Relaxed structures: amorphous SiO2/HfO2 with an oxide layer of 75% Nb and 25% In

Each slab has the added oxide between SiO2 below and HfO2 above. Learned potentials melted, quenched and relaxed it. DFT then relaxed only its middle, for up to 12 steps.

A slab (Hf24In2Nb6O114Si24), relaxed in r2SCAN:
170
Lattice="10.5 0 0 0 10.5 0 0 0 30" pbc="T T F"
O 6.88 1.986 5.503
O 9.453 3.037 5.492
O 0.9 5.006 5.596
O 8.8 5.603 5.717
O 7.811 8.13 5.738
O 8.746 0.333 5.876
O 3.539 5.602 5.894
O 6.226 5.941 5.996
Si 8.409 1.913 6.079
Si 9.922 4.499 6.112
O 1.839 7.519 6.106
O 4.389 0.881 6.155
O 4.967 3.49 6.201
Si 7.684 6.596 6.339
Si 5.539 1.998 6.425
Si 2.026 5.938 6.36
O 10.185 8.838 6.425
O 2.057 10.131 6.407
Si 4.941 5.082 6.512
Si 8.664 9.329 6.486
Si 1.22 8.806 6.849
Si 3.386 0.126 7.196
O 8.416 2.32 7.65
O 10.035 4.465 7.741
O 3.985 9.291 7.882
O 5.978 1.661 7.971
O 1.813 5.718 7.96
O 7.998 6.759 7.954
O 8.048 9.364 8.006
O 4.933 5.23 8.116
O 3.024 1.074 8.44
O 1.68 3.224 8.538
O 1.264 8.725 8.471
Si 0.859 4.606 8.655
O 5.887 7.891 8.665
Si 7.259 2.281 8.765
Si 7.469 8.053 8.806
Si 4.512 8.521 9.183
O 6.792 3.742 9.299
Si 2.784 2.384 9.367
Si 5.292 4.369 9.434
O 4.16 3.217 9.613
O 3.659 7.305 9.784
O 7.419 1.264 10.031
Si 0.979 8.777 10.021
O 9.997 9.337 10.194
O 0.743 4.857 10.274
O 4.652 9.659 10.311
O 7.77 8.106 10.383
O 0.994 7.31 10.642
O 5.313 5.393 10.695
O 2.171 2.099 10.843
O 1.939 9.69 10.936
Si 4.274 6.555 11.108
Si 1.372 5.927 11.328
Si 8.89 8.878 11.261
Si 7.287 0.824 11.601
O 2.948 5.822 11.686
Si 4.863 9.386 11.89
O 8.446 10.252 11.929
O 5.009 7.728 11.991
O 10.358 2.617 12.203
O 6.001 10.493 12.191
Si 1.46 2.273 12.292
O 9.354 7.869 12.42
O 7.55 2.155 12.452
Si 2.049 9.844 12.555
O 0.679 5.994 12.822
O 3.626 9.714 12.879
O 1.551 0.807 13.013
O 2.124 3.47 13.173
O 1.206 8.66 13.303
Si 0.093 7.458 13.36
Nb 9.045 2.594 13.602
O 7.936 3.999 14.277
O 8.997 0.966 14.459
O 10.47 3.346 14.837
Nb 1.816 4.48 14.832
O 10.084 7.137 14.832
O 5.838 6.082 14.866
O 2.949 5.91 15.047
O 5.469 3.186 15.595
Nb 6.661 4.641 15.565
O 2.617 3.396 16.005
O 3.461 0.771 16.101
Hf 9.425 0.289 16.295
O 0.822 0.513 16.273
O 0.65 5.352 16.345
In 4.457 6.692 16.381
O 1.198 8.395 16.571
O 9.037 8.795 16.563
Nb 10.418 7.15 16.74
In 9.79 3.655 16.815
O 8.202 4.997 16.769
O 3.685 8.651 16.832
Hf 4.205 2.438 16.914
O 8.542 1.957 16.998
Nb 2.337 10.076 17.001
O 6.262 8.157 17.109
O 5.806 5.224 17.401
O 5.677 2.382 18.335
O 8.91 6.891 18.259
Hf 7.89 8.692 18.269
O 3.596 6.372 18.445
Hf 4.98 8.99 18.425
O 9.007 10.487 18.396
O 3.708 0.144 18.478
O 3.331 3.341 18.537
O 0.387 3.658 18.614
O 0.847 6.638 18.559
Hf 7.347 5.448 18.715
O 1.374 10.205 18.75
O 6.513 10.2 18.778
Hf 7.5 1.571 18.971
O 8.071 3.582 19.02
Hf 2.11 4.942 18.983
O 6.258 7.425 19.483
Hf 4.803 3.109 20.132
Hf 10.187 10.357 20.13
Hf 10.168 6.976 20.172
O 8.962 8.648 20.151
O 3.879 8.661 20.191
Nb 2.777 10.447 20.245
O 9.142 1.638 20.316
Hf 9.723 3.645 20.266
Hf 4.553 6.538 20.259
O 5.995 4.959 20.352
O 8.807 5.479 20.389
O 3.44 4.881 20.553
O 1.234 1.145 20.71
O 3.721 1.438 20.658
O 6.411 1.873 20.682
O 0.866 5.098 20.665
O 1.045 8.703 20.728
O 5.072 3.318 22.31
O 10.321 3.313 22.302
O 5.072 6.818 22.309
O 10.32 6.816 22.302
O 5.073 10.32 22.309
O 10.322 10.318 22.306
O 2.352 3.319 22.497
O 7.601 3.32 22.503
O 2.351 6.817 22.502
O 7.601 6.821 22.509
O 2.353 10.317 22.5
O 7.602 10.322 22.504
Hf 1.237 1.567 22.783
Hf 6.486 1.571 22.793
Hf 1.239 5.066 22.784
Hf 6.489 5.07 22.794
Hf 1.239 8.567 22.785
Hf 6.49 8.572 22.792
Hf 3.823 3.317 23.893
Hf 9.077 3.317 23.89
Hf 3.825 6.817 23.894
Hf 9.079 6.818 23.893
Hf 3.825 10.317 23.892
Hf 9.076 10.32 23.892
O 2.68 1.57 24.309
O 5.122 1.568 24.269
O 7.931 1.571 24.317
O 10.374 1.568 24.262
O 2.68 5.067 24.314
O 5.123 5.069 24.268
O 7.933 5.069 24.32
O 10.375 5.066 24.259
O 2.68 8.568 24.315
O 5.123 8.567 24.265
O 7.933 8.574 24.319
O 10.375 8.563 24.261

A slab (Hf24In2Nb6O114Si24), relaxed in r2SCAN:
170
Lattice="10.5 0 0 0 10.5 0 0 0 30" pbc="T T F"
O 8.882 0.385 5.149
O 0.942 1.291 5.242
O 3.593 0.827 5.376
O 0.524 9.231 5.371
O 6.196 0.616 5.461
O 0.556 6.672 5.603
Si 10.387 0.167 5.729
O 7.774 2.646 5.942
O 2.601 3.229 5.884
Si 7.65 1.052 5.994
Si 2.325 1.642 5.985
O 9.667 4.363 6.1
O 2.803 8.039 6.108
Si 1.197 8.036 6.224
O 5.389 7.23 6.291
Si 4.857 0.524 6.359
O 7.023 5.058 6.364
Si 8.195 3.984 6.721
O 4.294 5.002 6.695
Si 0.125 5.529 6.669
Si 5.708 5.776 6.952
Si 4.173 8.086 6.968
Si 2.924 4.26 7.099
O 4.696 9.592 7.061
O 10.269 0.291 7.339
O 1.544 5.079 7.329
O 7.701 0.554 7.546
O 2.305 1.253 7.588
O 4.858 1.587 7.617
O 9.619 6.216 7.763
O 0.794 8.129 7.821
O 8.791 8.791 8.243
Si 8.999 10.402 8.249
O 8.339 3.732 8.317
Si 3.509 1.893 8.495
O 3.242 3.494 8.504
O 5.988 5.991 8.54
O 3.883 7.493 8.462
Si 9.894 7.629 8.5
Si 5.001 6.86 9.44
O 8.944 0.292 9.816
Si 8.376 3.468 9.907
O 3.571 1.449 10.021
O 10.042 7.584 10.128
O 7.341 2.275 10.248
O 5.727 8.112 10.153
O 9.868 3.081 10.503
O 7.839 4.787 10.646
O 4.398 5.928 10.585
Si 7.786 0.826 10.849
O 6.39 10.452 10.918
O 1.129 1.12 11.038
O 3.279 9.757 11.135
Si 2.704 0.809 11.223
O 1.098 5.92 11.213
Si 0.5 2.554 11.546
Nb 5.051 9.253 11.514
O 1.806 3.547 11.591
Si 10.357 6.927 11.572
Si 7.798 5.239 12.209
Si 4.73 6.098 12.167
O 8.938 6.423 12.223
O 8.356 0.972 12.323
Si 1.915 4.995 12.275
O 6.243 5.665 12.521
O 4.679 7.691 12.548
O 3.083 1.313 12.708
O 3.435 5.322 12.765
O 0.52 7.712 12.876
O 0.104 2.542 13.116
O 8.215 4.124 13.271
O 5.077 10.231 13.296
O 5.355 2.457 13.371
In 7.414 2.276 13.597
Si 4.388 1.245 13.66
O 1.029 5.22 13.674
Si 0.918 6.818 14.207
O 6.889 8.429 14.569
O 6.801 0.781 14.968
Nb 0.094 2.99 14.989
O 2.293 7.142 14.951
O 3.983 0.814 15.197
Nb 5.688 9.638 15.214
O 8.973 2.237 15.324
O 10.254 7.063 15.312
In 8.573 8.236 15.651
O 1.356 1.929 15.821
O 4.337 8.582 15.851
O 0.05 4.45 16.132
O 8.103 6.161 16.232
O 9.1 10.201 16.188
O 6.804 3.229 16.382
Hf 7.59 1.318 16.739
O 1.286 9.225 16.735
Hf 2.701 7.849 16.754
Hf 2.924 1.114 16.934
O 6.332 10.057 17.057
Nb 7.003 4.891 17.156
Hf 9.983 6.048 17.222
O 5.66 6.18 17.207
O 4.221 2.399 17.546
O 1.426 6.388 17.656
O 9.311 8.168 17.722
Nb 10.344 10.118 17.701
O 9.277 1.364 17.956
O 3.722 10.07 18.082
O 8.687 4.726 18.223
O 1.428 0.614 18.371
O 3.544 7.057 18.512
O 6.747 1.432 18.742
O 6.083 4.516 18.928
O 6.632 8.154 19.039
Hf 5.659 10.04 19.045
Hf 5.294 6.494 19.211
O 2.57 3.072 19.333
Hf 4.66 3.076 19.344
O 10.128 6.552 19.425
O 9.766 9.92 19.516
Hf 1.845 6.472 19.682
Hf 8.598 8.155 19.744
Hf 8.571 1.388 19.871
O 10.15 2.829 19.983
O 1.617 8.382 20.007
Hf 2.58 10.104 19.978
O 4.334 1.099 20.144
O 3.907 5.045 20.136
Hf 9.324 4.769 20.194
O 4.335 8.827 20.203
O 7.444 10.117 20.404
O 7.792 3.167 20.535
O 7.823 6.35 20.474
Nb 1.431 2.887 20.704
O 0.906 4.885 20.725
O 1.468 1.075 20.969
O 5.336 3.124 21.534
O 5.467 6.626 21.482
O 8.834 1.276 22.047
O 8.82 8.329 21.967
O 5.424 10.118 21.974
O 2.9 3.175 22.161
O 8.859 4.813 22.157
Hf 4.419 4.936 22.178
O 3.01 6.619 22.172
Hf 4.475 8.358 22.23
O 3.008 10.033 22.167
Hf 4.516 1.323 22.258
Hf 7.356 3.1 22.468
Hf 7.355 6.604 22.467
Hf 7.356 10.101 22.471
O 6.465 1.351 23.093
O 0.441 3.091 23.124
O 6.467 4.852 23.085
O 0.44 6.597 23.127
O 6.465 8.351 23.094
O 0.439 10.095 23.135
Hf 9.877 1.349 23.84
Hf 9.879 4.85 23.827
Hf 9.877 8.35 23.836
O 3.518 1.347 24.013
O 3.52 4.851 24.012
O 3.522 8.35 24.024
Hf 2.191 3.096 24.06
Hf 2.192 6.598 24.062
Hf 2.192 10.095 24.066
O 8.663 3.099 24.187
O 8.661 6.593 24.183
O 8.661 10.095 24.193
O 1.152 1.35 24.909
O 1.152 4.844 24.9
O 1.151 8.344 24.907

A slab (Hf24In2Nb6O114Si24), relaxed in r2SCAN:
170
Lattice="10.5 0 0 0 10.5 0 0 0 30" pbc="T T F"
O 8.595 2.858 5.381
O 10.207 0.818 5.646
O 0.786 3.398 5.557
O 5.875 2.416 5.703
O 2.65 5.409 5.72
O 3.262 2.797 5.856
O 3.583 8.041 5.929
O 1.741 9.798 5.922
Si 10.053 2.413 5.984
O 4.184 0.282 6.142
Si 7.246 3.088 6.282
Si 2.167 3.931 6.261
O 9.866 8.601 6.34
Si 4.482 1.883 6.387
O 5.073 6.066 6.494
Si 3.532 6.531 6.534
O 7.477 7.368 6.531
Si 3.209 9.513 6.517
Si 0.245 10.005 6.456
O 7.181 4.684 6.565
Si 6.567 6.095 7.068
Si 8.673 8.107 7.364
O 10.048 2.59 7.594
O 7.49 2.323 7.692
O 2.063 4.099 7.895
O 4.572 2.184 7.976
O 0.291 10.341 8.046
O 2.935 6.519 8.054
O 3.147 9.309 8.119
O 8.343 9.506 8.158
Si 8.811 2.454 8.614
O 8.938 7.068 8.633
O 6.499 6.269 8.689
Si 2.335 5.307 8.966
O 8.576 4.159 9.088
Si 9.527 10.202 9.056
Si 8.034 5.761 9.234
Si 4.979 1.615 9.429
O 5.066 10.498 9.392
O 9.049 1.202 9.561
Si 3.882 9.406 9.565
O 0.99 5.848 9.741
O 6.379 2.123 10.092
O 3.341 4.863 10.146
O 3.801 2.065 10.447
O 4.574 8.132 10.355
O 9.924 9.48 10.419
O 2.708 9.935 10.536
O 7.863 5.906 10.824
Si 0.55 5.993 11.319
Si 6.815 2.111 11.668
O 10.047 4.765 11.681
Si 3.255 5.082 11.761
O 10.368 7.382 11.763
O 7.777 3.387 11.889
Si 8.451 4.837 11.889
Si 10.224 8.993 11.937
Si 4.673 7.746 11.957
O 7.565 0.784 12.137
Si 3.873 2.192 12.062
O 1.888 5.811 12.186
O 4.412 6.14 12.16
Si 2.624 9.944 12.155
O 5.428 2.226 12.5
O 3.295 3.643 12.494
O 1.098 9.629 12.524
O 3.11 0.906 12.702
O 3.611 8.754 12.683
O 6.08 7.852 12.782
O 9.084 9.421 12.987
O 8.101 5.522 13.305
Si 8.213 0.212 13.54
Nb 6.818 6.62 14.098
O 9.019 1.372 14.285
O 7.002 10.073 14.444
O 5.805 5.233 14.847
O 6.199 1.975 15.096
O 0.692 4.589 15.114
O 7.907 7.238 15.349
O 1.247 1.507 15.37
In 10.054 2.768 15.377
O 4.46 8.957 15.75
Nb 5.598 10.462 15.71
Nb 6.413 3.598 15.82
O 8.285 3.99 16.023
O 3.984 1.022 16.134
O 2.948 3.553 16.561
Nb 1.654 4.975 16.627
O 2.667 6.601 16.553
Nb 2.369 1.687 16.763
In 8.633 5.936 16.972
Hf 3.082 8.465 17.195
O 0.49 3.172 17.271
O 0.104 6.238 17.293
O 1.824 10.043 17.308
O 6.346 10.231 17.291
O 5.761 3.306 17.428
O 6.695 6.381 17.536
O 2.07 1.62 18.765
O 4.364 8.609 18.762
O 1.862 4.882 18.853
O 1.888 8.098 18.943
O 10.044 1.224 19.119
O 7.195 1.345 19.13
O 9.847 8.346 19.089
O 4.672 1.302 19.182
O 7.184 4.652 19.2
O 9.82 4.785 19.205
O 4.707 4.964 19.204
Hf 0.68 9.989 19.167
Hf 0.617 3.09 19.318
Nb 6.156 6.344 19.331
O 6.881 8.253 19.343
Hf 0.571 6.54 19.398
Hf 5.988 10.121 19.393
Hf 5.98 2.967 19.487
O 2.137 10.117 20.546
Hf 8.607 1.26 20.62
Hf 3.275 1.37 20.578
Hf 3.257 4.862 20.581
Hf 3.313 8.299 20.578
Hf 8.531 4.679 20.719
Hf 8.501 8.333 20.652
O 2.132 3.124 20.761
O 7.414 6.448 20.834
O 2.127 6.537 20.843
O 7.421 10.089 20.889
O 7.405 2.972 21.001
O 4.71 6.755 20.963
O 4.654 9.991 21.046
O 9.95 10.01 21.05
O 9.94 3.012 21.064
O 4.644 3.087 21.063
O 9.91 6.595 21.081
O 3.538 1.314 22.738
O 8.789 1.32 22.732
O 3.535 4.818 22.735
O 8.783 4.82 22.733
O 3.537 8.318 22.738
O 8.786 8.312 22.735
O 0.814 1.313 22.934
O 6.066 1.314 22.925
O 0.812 4.814 22.938
O 6.062 4.814 22.926
O 0.814 8.308 22.937
O 6.064 8.315 22.927
Hf 4.948 3.064 23.216
Hf 10.2 3.064 23.22
Hf 4.948 6.564 23.215
Hf 10.198 6.561 23.225
Hf 4.947 10.065 23.22
Hf 10.201 10.062 23.219
Hf 2.285 1.312 24.323
Hf 7.535 1.314 24.315
Hf 2.286 4.812 24.324
Hf 7.532 4.813 24.317
Hf 2.285 8.311 24.326
Hf 7.533 8.313 24.317
O 1.137 3.062 24.75
O 3.578 3.063 24.689
O 6.385 3.064 24.743
O 8.826 3.066 24.688
O 3.581 6.564 24.692
O 6.386 6.564 24.741
O 8.827 6.563 24.697
O 1.137 10.06 24.748
O 3.579 10.066 24.695
O 6.386 10.065 24.743
O 8.827 10.067 24.686
O 1.139 6.561 24.756

A slab (Hf24In2Nb6O114Si24), relaxed in r2SCAN:
170
Lattice="10.5 0 0 0 10.5 0 0 0 30" pbc="T T F"
O 2.804 2.815 5.477
O 8.186 3.61 5.458
O 5.684 2.677 5.624
O 4.209 0.537 5.688
O 9.304 6.249 5.715
O 7.726 0.898 5.842
O 0.268 4.088 5.798
O 0.856 7.983 5.9
Si 4.201 2.12 6.05
Si 7.235 2.443 6.133
Si 9.264 4.665 6.131
O 8.827 8.846 6.141
O 6.186 9.282 6.121
O 3.549 8.567 6.208
Si 1.425 3.113 6.369
Si 9.853 7.605 6.451
Si 4.667 9.713 6.509
Si 7.643 9.903 6.534
O 0.707 1.694 6.763
Si 2.077 8.446 6.883
O 1.689 9.894 7.488
O 4.124 2.274 7.656
O 8.797 4.752 7.686
O 7.365 2.613 7.755
O 1.978 3.761 7.754
Si 0.971 0.713 8.045
O 2.145 7.383 8.116
O 10.065 7.369 8.077
O 4.688 10.034 8.097
O 7.71 10.076 8.144
Si 2.926 2.761 8.623
Si 7.881 3.848 8.673
O 10.11 0.345 8.808
O 5.215 7.297 9.016
O 1.993 1.491 9.053
O 6.599 4.79 9.132
Si 0.854 7.152 9.081
Si 4.905 8.909 9.363
Si 8.699 10.398 9.378
O 0.501 5.693 9.742
O 8.964 3.661 9.89
Si 6.005 6.116 9.906
O 3.322 3.43 10.021
O 8.832 8.942 10.049
O 3.551 9.05 10.236
O 1.023 8.227 10.263
O 6.17 9.261 10.342
O 8.183 0.988 10.452
O 7.303 6.873 10.53
Si 10.179 4.567 10.579
Si 7.516 8.439 10.817
O 0.786 3.456 11.034
O 5.048 5.636 11.107
Si 2.175 8.979 11.099
Si 2.389 3.494 11.367
O 1.661 10.459 11.539
O 9.446 5.16 11.895
O 2.749 4.893 12.071
In 8.671 1.611 12.254
O 2.717 2.233 12.313
O 7.924 8.828 12.327
Si 4.278 5.33 12.509
O 2.442 8.187 12.48
Si 2.312 0.751 12.823
O 7.605 3.193 13.188
O 7.005 5.988 13.24
O 4.828 4.154 13.444
O 4.174 6.642 13.449
O 3.552 10.387 13.393
O 7.072 0.579 13.457
Nb 8.379 5.03 13.483
O 5.643 8.848 13.478
Si 7.125 9.425 13.573
Nb 3.854 8.49 13.767
O 1.253 0.874 14.034
O 9.397 1.786 14.178
O 0.129 4.134 14.643
O 9.367 6.287 14.657
Nb 7.263 2.029 14.862
O 7.871 8.979 14.902
Nb 0.659 2.32 15.178
In 4.111 3.976 15.316
Si 0.045 5.545 15.439
O 2.38 2.925 15.511
O 7.988 3.856 15.547
O 5.662 2.523 15.596
O 1.516 6.225 15.55
O 3.613 8.345 15.621
O 7.662 0.713 16.14
Si 7.815 9.552 16.415
O 4.124 5.551 16.729
Nb 2.621 7.161 16.771
O 0.028 2.071 16.87
O 9.981 5.369 16.984
O 6.456 9.008 17.112
O 9.159 9.118 17.143
Nb 8.081 4.634 17.219
O 1.46 8.487 17.225
O 6.926 6.005 17.259
O 6.745 3.638 18.333
Hf 5.227 5.495 18.537
O 2.068 6.407 18.492
O 4.378 7.446 18.567
Hf 0.038 9.238 18.599
O 1.354 0.365 18.659
O 4.133 0.394 18.736
O 4.197 3.719 18.738
O 6.634 0.494 18.845
O 9.365 0.475 18.846
O 1.349 3.775 18.794
O 9.232 3.919 18.761
Hf 5.456 9.28 18.791
Hf 0.241 2.025 18.983
O 9.789 7.263 18.978
Hf 5.403 2.059 19.148
Hf 0.309 5.474 19.161
O 6.99 5.722 19.901
O 1.672 8.836 20.084
O 6.953 8.819 20.059
Hf 2.713 0.189 20.197
Hf 2.937 7.26 20.24
Hf 8.058 0.355 20.277
Hf 2.781 3.785 20.272
Hf 7.963 3.866 20.346
Hf 8.287 7.329 20.312
O 1.693 2.001 20.503
O 4.26 5.565 20.537
O 6.837 2.219 20.59
O 4.19 2.079 20.748
O 9.405 2.176 20.702
O 1.647 5.556 20.707
O 4.184 9.064 20.684
O 9.403 9.155 20.699
O 9.418 5.489 20.784
O 3.049 0.332 22.38
O 8.3 0.325 22.381
O 3.045 3.821 22.377
O 8.296 3.829 22.38
O 3.05 7.326 22.376
O 8.299 7.325 22.381
O 0.326 0.325 22.578
O 5.578 0.326 22.571
O 0.324 3.826 22.576
O 5.574 3.824 22.574
O 0.326 7.324 22.57
O 5.576 7.327 22.577
Hf 4.459 2.074 22.864
Hf 9.712 2.075 22.864
Hf 4.463 5.575 22.86
Hf 9.71 5.575 22.864
Hf 4.464 9.077 22.862
Hf 9.712 9.074 22.865
Hf 1.798 0.325 23.966
Hf 7.047 0.325 23.964
Hf 1.797 3.824 23.963
Hf 7.045 3.824 23.964
Hf 1.798 7.324 23.959
Hf 7.049 7.324 23.967
O 3.091 2.077 24.34
O 8.339 2.078 24.335
O 3.092 5.574 24.33
O 8.341 5.577 24.339
O 3.092 9.077 24.332
O 8.342 9.075 24.337
O 0.649 2.076 24.392
O 5.898 2.074 24.39
O 0.651 5.578 24.389
O 5.9 5.575 24.389
O 0.651 9.072 24.39
O 5.901 9.079 24.392

A slab (Hf24In2Nb6O114Si24), relaxed in r2SCAN:
170
Lattice="10.5 0 0 0 10.5 0 0 0 30" pbc="T T F"
O 7.322 1.73 5.467
O 6.641 9.567 5.546
O 9.236 10.458 5.575
O 7.495 7.1 5.733
O 0.609 8.67 5.691
O 7.77 4.581 5.784
O 1.306 0.767 5.935
Si 7.697 0.242 6.019
O 10.034 6.24 5.998
O 4.83 7.526 6.134
O 2.22 6.694 6.192
Si 0.179 10.134 6.23
Si 6.352 8.117 6.279
O 3.028 2.708 6.405
Si 7.357 3.101 6.373
Si 8.454 5.959 6.375
O 4.219 4.967 6.495
Si 0.727 7.261 6.492
Si 3.73 6.478 6.759
O 5.844 3.1 6.99
Si 1.938 1.7 7.107
Si 4.263 3.494 7.161
O 8.655 2.882 7.302
O 7.672 0.173 7.653
O 0.671 2.4 7.908
O 6.643 8.289 7.861
O 0.143 10.117 7.86
O 8.443 6.073 8.008
O 0.541 7.594 8.093
O 2.887 0.908 8.194
O 3.634 6.554 8.356
Si 9.725 2.888 8.489
Si 7.491 9.409 8.662
O 3.903 3.24 8.754
Si 0.024 8.908 8.941
O 10.012 4.357 9.124
O 8.909 8.819 9.196
Si 3.345 1.889 9.449
Si 8.84 5.381 9.457
O 9.037 2.12 9.772
Si 3.465 6.795 9.92
O 6.676 9.916 9.946
O 4.5 0.999 10.047
O 7.713 4.379 10.162
O 1.935 6.332 10.156
O 3.78 8.347 10.337
O 0.871 9.147 10.258
O 9.682 6.307 10.525
O 2.306 2.413 10.584
Si 5.819 0.493 10.773
Si 7.97 2.848 10.801
O 4.473 5.917 10.861
O 6.693 1.847 10.978
Si 0.697 6.04 11.134
O 0.938 4.551 11.728
Si 3.982 8.975 11.845
Si 1.585 3.037 11.903
Si 1.024 8.962 11.858
O 5.151 10.108 11.988
O 0.86 7.297 12.211
O 0.398 2.027 12.296
O 8.484 2.959 12.334
O 2.501 9.524 12.258
Si 4.901 6.227 12.405
O 6.498 6.144 12.624
O 10.302 9.559 12.686
O 4.383 7.724 12.793
O 2.571 3.097 13.196
O 4.245 5.168 13.412
Nb 9.528 1.999 13.645
O 8.851 6.287 13.772
In 9.936 7.956 13.942
Si 7.295 6.083 14.042
O 8.259 0.628 14.069
Nb 3.029 4.32 14.609
O 0.443 1.129 14.812
O 6.902 4.697 14.839
O 2.056 5.896 14.774
O 1.436 8.472 14.76
O 6.705 7.268 15.03
O 9.426 3.123 15.102
O 3.545 0.419 15.415
Si 8.229 10.38 15.514
O 9.172 9.03 15.556
Hf 1.703 10.37 15.657
O 1.532 3.494 15.838
O 6.712 9.84 15.85
O 4.247 3.95 15.927
Nb 1.509 7.097 16.21
O 6.157 2.201 16.429
O 10.363 6.367 16.441
Nb 6.297 4.068 16.514
Hf 5.138 0.466 16.6
Nb 0.198 2.563 16.596
O 8.929 0.657 16.737
Nb 6.226 7.808 16.781
O 5.547 5.984 17.006
O 4.594 8.879 16.986
O 1.087 8.97 17.113
O 1.233 1.182 17.25
O 2.785 6.474 17.372
O 7.835 4.404 17.486
O 7.876 7.88 17.675
Hf 9.632 9.171 17.733
O 3.851 0.804 18.176
In 9.365 5.653 18.247
O 0.061 3.753 18.258
O 6.083 10.439 18.527
O 5.415 3.924 18.584
Hf 4.227 5.841 18.76
O 10.295 7.482 18.824
O 5.577 7.576 18.832
O 9.876 0.103 18.988
Hf 4.171 9.229 19.087
Hf 3.922 2.495 19.195
O 2.895 4.341 19.285
O 3.204 7.319 19.73
O 2.3 9.606 19.697
O 7.939 5.648 19.93
O 7.683 2.21 20.049
O 2.27 2.035 20.12
Hf 1.06 3.78 20.142
Hf 6.957 0.323 20.233
Hf 0.859 0.452 20.208
Hf 6.758 3.904 20.2
Hf 1.247 7.626 20.237
Hf 6.915 7.39 20.317
O 7.903 9.072 20.295
O 0.432 5.67 20.614
O 5.365 5.657 20.642
O 5.185 2.241 20.672
O 5.276 9.332 20.747
O 10.41 2.254 20.775
O 0.134 9.145 20.882
O 1.239 0.438 22.364
O 6.488 0.438 22.353
O 1.238 3.936 22.36
O 6.486 3.941 22.353
O 1.24 7.442 22.359
O 6.487 7.438 22.351
O 3.961 0.442 22.546
O 3.957 3.939 22.545
O 9.21 7.442 22.548
O 9.213 0.439 22.553
O 9.212 3.941 22.553
O 3.962 7.44 22.553
Hf 5.077 2.191 22.832
Hf 10.329 2.19 22.845
Hf 5.074 5.689 22.835
Hf 10.325 5.692 22.838
Hf 5.077 9.191 22.833
Hf 10.329 9.19 22.844
Hf 2.495 0.439 23.945
Hf 7.741 0.438 23.939
Hf 2.491 3.938 23.943
Hf 7.738 3.939 23.939
Hf 2.491 7.439 23.944
Hf 7.738 7.439 23.938
O 1.196 2.191 24.321
O 6.445 2.192 24.306
O 1.193 5.694 24.311
O 6.441 5.69 24.31
O 1.199 9.188 24.319
O 6.445 9.191 24.307
O 3.64 2.19 24.362
O 8.886 2.189 24.366
O 3.635 5.685 24.363
O 8.883 5.692 24.363
O 3.641 9.193 24.362
O 8.887 9.187 24.366
